Relaxed crystal structures

HfGeS (P4/nmm), relaxed in PBEsol:
{"group": "P4/nmm", "origin": 2, "cell": {"a": 3.587, "c": 7.888}, "sites": [["Hf", "2c", 0.25, 0.25, 0.2752], ["Ge", "2a", 0.75, 0.25, 0], ["S", "2c", 0.25, 0.25, 0.6191]]}

MoGeSi (I4mm), relaxed in r2SCAN:
{"group": "I4mm", "cell": {"a": 3.264, "c": 8.021}, "sites": [["Mo", "2a", 0, 0, 0], ["Si", "2a", 0, 0, 0.3426], ["Ge", "2a", 0, 0, 0.6681]]}

TcAlGe (P4/nmm), relaxed in r2SCAN:
{"group": "P4/nmm", "origin": 2, "cell": {"a": 3.229, "c": 8.213}, "sites": [["Tc", "2c", 0.25, 0.25, 0.2581], ["Al", "2c", 0.25, 0.25, 0.9145], ["Ge", "2c", 0.25, 0.25, 0.593]]}

TcAlGe (I4mm), relaxed in r2SCAN:
{"group": "I4mm", "cell": {"a": 3.222, "c": 8.173}, "sites": [["Tc", "2a", 0, 0, 0], ["Al", "2a", 0, 0, 0.3325], ["Ge", "2a", 0, 0, 0.6572]]}

RuBeGe (P4/nmm), relaxed in r2SCAN:
{"group": "P4/nmm", "origin": 2, "cell": {"a": 3.156, "c": 7.622}, "sites": [["Ru", "2c", 0.25, 0.25, 0.2443], ["Be", "2a", 0.75, 0.25, 0], ["Ge", "2c", 0.25, 0.25, 0.6108]]}

MoGeSi (I4/mmm), relaxed in r2SCAN:
{"group": "I4/mmm", "cell": {"a": 3.42, "c": 15.504}, "sites": [["Mo", "4e", 0, 0, 0.1262], ["Si", "4c", 0, 0.5, 0], ["Ge", "4e", 0, 0, 0.3008]]}

MoGeSi (Cmcm), relaxed in r2SCAN:
{"group": "Cmcm", "cell": {"a": 4.624, "b": 8.008, "c": 4.618}, "sites": [["Mo", "4c", 0, 0.254, 0.25], ["Si", "4c", 0, 0.5867, 0.25], ["Ge", "4c", 0, 0.9132, 0.25]]}
